Relaxed structures from a DFT study of C on Al's site next to a vacancy of Al in Al2O3 (R-3c)

They can include metastable forms, forms that only their symmetry keeps from distorting, and reference structures, such as a clean host or a free molecule. Many lattices were held, and may come from another functional. Learned potentials proposed many of the starting structures, and made any amorphous part.

A supercell with the defect (74 Al, 1 C and 114 O atoms, charge -2), relaxed in r2SCAN:
189
Lattice="4.7596 10.9917 -4.3321 7.1393 -9.6178 -4.3321 -11.8989 -1.374 -4.3321" pbc="T T T"
Al 0.02 0.004 -11.063
Al -0.002 -2.746 -10.583
Al -2.356 1.377 -10.589
Al 2.428 1.389 -10.569
O -3.109 -5.377 -9.762
O 3.982 1.11 -9.788
O -0.916 4.122 -9.752
O -3.109 5.376 -9.769
O -0.924 -4.09 -9.741
O 1.648 -2.872 -9.749
O -3.119 -2.84 -9.749
O -0.727 -1.258 -9.744
O 4.018 -1.345 -9.732
O -3.286 0.011 -9.726
O 1.445 -0.011 -9.737
O 6.217 0.007 -9.725
O -0.717 1.27 -9.733
O -3.088 2.857 -9.748
O 1.663 2.857 -9.725
Al -4.739 -5.492 -8.925
Al -0.011 -5.492 -8.876
Al -2.361 -1.372 -8.897
Al 2.374 -1.392 -8.917
Al 7.117 -1.358 -8.908
Al -4.719 2.791 -8.898
Al 0.031 2.759 -8.908
Al -2.39 6.88 -8.925
Al 4.696 0.014 -8.544
Al 2.43 4.171 -8.544
Al -4.736 -8.238 -8.426
Al -2.386 -4.113 -8.427
Al 2.379 -4.145 -8.426
Al -4.709 0.006 -8.372
Al 0.024 0.011 -8.415
Al 9.501 0.01 -8.415
Al -2.36 4.124 -8.43
Al -4.76 8.229 -8.427
O -6.412 -0.117 -7.686
O -6.209 2.744 -7.686
O -3.85 -9.617 -7.576
O -6.395 -8.361 -7.575
O -1.662 -8.373 -7.584
O -4.015 -6.75 -7.584
O 0.725 -6.739 -7.583
O -6.22 -5.507 -7.594
O 3.307 -5.513 -7.584
O -1.474 -5.428 -7.577
O -4.048 -4.217 -7.595
O 0.742 -4.222 -7.577
O 5.486 -4.225 -7.594
O -6.407 -2.649 -7.61
O -1.65 -2.623 -7.578
O 3.103 -2.647 -7.575
O 7.854 -2.614 -7.585
O -3.828 -1.378 -7.58
O 0.929 -1.378 -7.57
O 10.426 -1.369 -7.577
O 5.657 -1.332 -7.595
O -1.633 -0.1 -7.577
O 7.842 -0.063 -7.571
O -4.003 1.488 -7.554
O 0.79 1.484 -7.571
O 10.252 1.489 -7.57
O 5.416 1.63 -7.588
O -1.425 2.75 -7.585
O 3.47 2.74 -7.588
C 4.763 2.746 -7.616
O 5.404 3.87 -7.589
O -4.018 4.014 -7.609
O 0.784 4.011 -7.595
O -6.409 5.613 -7.581
O -1.637 5.606 -7.593
O -3.84 6.842 -7.594
O 0.922 6.881 -7.576
O -6.419 8.121 -7.579
O -1.662 8.137 -7.584
O -4.078 9.676 -7.576
O 3.129 -0.1 -7.542
O 8.045 2.755 -7.542
O 3.115 5.584 -7.542
Al -7.147 -6.88 -6.754
Al -2.316 -6.864 -6.781
Al 2.359 -6.927 -6.781
Al 4.761 -2.736 -6.754
Al 0.016 5.489 -6.754
Al -2.413 9.665 -6.781
Al 0 -2.766 -6.731
Al 9.506 -2.753 -6.717
Al -4.785 -2.739 -6.735
Al -2.372 1.389 -6.718
Al -4.751 5.464 -6.735
Al 2.437 1.352 -6.645
Al 7.134 1.429 -6.645
Al 4.718 5.458 -6.646
Al -4.761 -5.491 -6.271
Al 4.771 -5.497 -6.27
Al -2.371 -1.372 -6.251
Al 2.377 -1.395 -6.257
Al 7.136 -1.355 -6.278
Al 0.024 2.742 -6.278
Al -2.38 6.862 -6.27
Al 2.369 6.884 -6.257
Al 7.128 6.852 -6.278
Al 2.346 -9.589 -6.237
Al -0.005 -5.544 -6.237
Al -7.161 -1.23 -6.247
Al -9.379 2.696 -6.247
Al -4.869 2.652 -6.248
O 1.811 -8.103 -5.456
O -1.024 -6.751 -5.455
O 6.404 0.122 -5.463
O 1.669 2.637 -5.463
O 6.215 5.48 -5.464
O 4.051 -9.739 -5.405
O 6.426 -8.134 -5.417
O 3.919 -6.845 -5.401
O -3.168 -5.554 -5.401
O 1.648 -5.615 -5.393
O 6.428 -5.6 -5.423
O -5.501 -4.005 -5.424
O -0.726 -3.992 -5.406
O 4.034 -4.016 -5.42
O -8.064 -2.756 -5.429
O 1.464 -2.762 -5.402
O -3.305 -2.739 -5.417
O 6.217 -2.743 -5.437
O -10.271 -1.508 -5.409
O -5.486 -1.475 -5.44
O -0.72 -1.488 -5.412
O 4.024 -1.502 -5.415
O -3.074 0.098 -5.409
O 1.659 0.093 -5.394
O -10.427 1.367 -5.441
O -0.894 1.373 -5.417
O -3.096 2.633 -5.43
O -5.495 4.225 -5.441
O -0.718 4.232 -5.437
O -3.297 5.478 -5.424
O 1.453 5.511 -5.415
O -0.729 6.759 -5.42
O 4.016 6.761 -5.395
O 6.402 8.332 -5.417
O 1.642 8.358 -5.401
O 3.837 9.613 -5.412
O -7.92 0.041 -5.311
O -5.591 1.36 -5.311
O 3.842 1.373 -5.292
O 6.413 2.636 -5.292
O -7.898 2.717 -5.311
O 4.033 4.231 -5.292
Al 4.781 -8.244 -4.584
Al 2.38 -4.154 -4.576
Al -2.387 -4.108 -4.585
Al 4.782 -0.056 -4.566
Al -0.002 -0.016 -4.566
Al -2.38 4.103 -4.593
Al 2.326 4.131 -4.566
Al 4.752 8.254 -4.566
Al -9.513 -0.016 -4.543
Al -4.745 0.008 -4.543
Al -7.136 1.373 -4.287
Al 4.763 2.746 -4.268
Al 2.403 -6.937 -4.212
Al 0.003 -2.774 -4.083
Al 4.758 -2.766 -4.099
Al -4.773 -2.736 -4.094
Al -2.363 1.376 -4.095
Al -0.009 5.507 -4.098
Al 2.366 1.328 -4.04
Al 4.732 5.531 -4.04
O 3.111 2.864 -3.354
O 3.088 -5.431 -3.263
O 3.1 -2.888 -3.253
O -6.193 -0.006 -3.251
O -1.622 2.867 -3.263
O 0.916 4.126 -3.277
O 0.897 -4.174 -3.239
O -1.653 -2.863 -3.238
O -4.022 -1.279 -3.244
O 0.736 -1.283 -3.245
O -1.44 -0.007 -3.247
O 3.296 -0.025 -3.221
O -3.958 1.243 -3.245
O 0.727 1.256 -3.248
O 3.096 5.403 -3.222
Al -2.39 -1.364 -2.399
Al 2.395 -1.388 -2.385
Al 0.027 2.766 -2.403
Al 0.003 -0.008 -1.919
